Relaxed structures: ScCr4C4

A uniaxial stress strained ScCr4C4 along [110]. Positive strain is tensile. Indices refer to the conventional cell of the ordered crystal (I4/m). The atoms and the rest of the lattice relaxed, so that the only stress is the imposed one.

ScCr4C4 (I4/m), relaxed in r2SCAN (VASP):
{"group": "I4/m", "cell": {"a": 7.756, "c": 3.07}, "sites": [["C", "8h", 0.0963, 0.2373, 0.5], ["Cr", "8h", 0.1337, 0.6824, 0.5], ["Sc", "2a", 0, 0, 0]]}

ScCr4C4 (I4/m), -0.5% uniaxial strain along [110], relaxed in r2SCAN (VASP):
{"group": "C2/m", "cell": {"a": 10.915, "b": 3.073, "c": 7.743, "beta": 134.74}, "sites": [["C", "4i", 0.0965, 0.5, 0.3341], ["C", "4i", 0.237, 0.5, 0.141], ["Cr", "4i", 0.134, 0.5, 0.8168], ["Cr", "4i", 0.1817, 0, 0.5482], ["Sc", "2a", 0, 0, 0]]}

ScCr4C4 (I4/m), -0.5% uniaxial strain along [110], relaxed in PBEsol (GPAW):
{"group": "C2/m", "cell": {"a": 10.837, "b": 3.017, "c": 7.688, "beta": 134.74}, "sites": [["C", "4i", 0.0966, 0.5, 0.3303], ["C", "4i", 0.2334, 0.5, 0.1372], ["Cr", "4i", 0.1324, 0.5, 0.8138], ["Cr", "4i", 0.1801, 0, 0.5482], ["Sc", "2a", 0, 0, 0]]}

ScCr4C4 (I4/m), +0.5% uniaxial strain along [110], relaxed in r2SCAN (VASP):
{"group": "C2/m", "cell": {"a": 10.939, "b": 3.066, "c": 7.761, "beta": 134.74}, "sites": [["C", "4i", 0.0964, 0.5, 0.3341], ["C", "4i", 0.2369, 0.5, 0.1409], ["Cr", "4i", 0.1339, 0.5, 0.8171], ["Cr", "4i", 0.1821, 0, 0.5487], ["Sc", "2a", 0, 0, 0]]}

ScCr4C4 (I4/m), +0.5% uniaxial strain along [110], relaxed in PBEsol (GPAW):
{"group": "C2/m", "cell": {"a": 10.86, "b": 3.01, "c": 7.705, "beta": 134.74}, "sites": [["C", "4i", 0.0966, 0.5, 0.3303], ["C", "4i", 0.2333, 0.5, 0.1371], ["Cr", "4i", 0.1323, 0.5, 0.8141], ["Cr", "4i", 0.1805, 0, 0.5487], ["Sc", "2a", 0, 0, 0]]}

ScCr4C4 (I4/m), +1% uniaxial strain along [110], relaxed in r2SCAN (VASP):
{"group": "C2/m", "cell": {"a": 10.909, "b": 3.063, "c": 7.765, "beta": 134.49}, "sites": [["C", "4i", 0.0966, 0.5, 0.3345], ["C", "4i", 0.2366, 0.5, 0.1407], ["Cr", "4i", 0.1341, 0.5, 0.8181], ["Cr", "4i", 0.1817, 0, 0.5486], ["Sc", "2a", 0, 0, 0]]}

ScCr4C4 (I4/m), +1% uniaxial strain along [110], relaxed in PBEsol (GPAW):
{"group": "C2/m", "cell": {"a": 10.829, "b": 3.007, "c": 7.709, "beta": 134.48}, "sites": [["C", "4i", 0.0968, 0.5, 0.3307], ["C", "4i", 0.233, 0.5, 0.1371], ["Cr", "4i", 0.1325, 0.5, 0.8151], ["Cr", "4i", 0.18, 0, 0.5486], ["Sc", "2a", 0, 0, 0]]}

ScCr4C4 (I4/m), +1% uniaxial strain along [110], other dimensions held, relaxed in r2SCAN (VASP):
{"group": "C2/m", "cell": {"a": 10.97, "b": 3.07, "c": 7.796, "beta": 134.71}, "sites": [["C", "4i", 0.0965, 0.5, 0.3346], ["C", "4i", 0.2372, 0.5, 0.1413], ["Cr", "4i", 0.1342, 0.5, 0.8182], ["Cr", "4i", 0.1826, 0, 0.5491], ["Sc", "2a", 0, 0, 0]]}

ScCr4C4 (I4/m), +1% uniaxial strain along [110], other dimensions held, relaxed in PBEsol (GPAW):
{"group": "C2/m", "cell": {"a": 10.892, "b": 3.013, "c": 7.74, "beta": 134.71}, "sites": [["C", "4i", 0.0966, 0.5, 0.3309], ["C", "4i", 0.2337, 0.5, 0.1376], ["Cr", "4i", 0.1325, 0.5, 0.8151], ["Cr", "4i", 0.181, 0, 0.5492], ["Sc", "2a", 0, 0, 0]]}
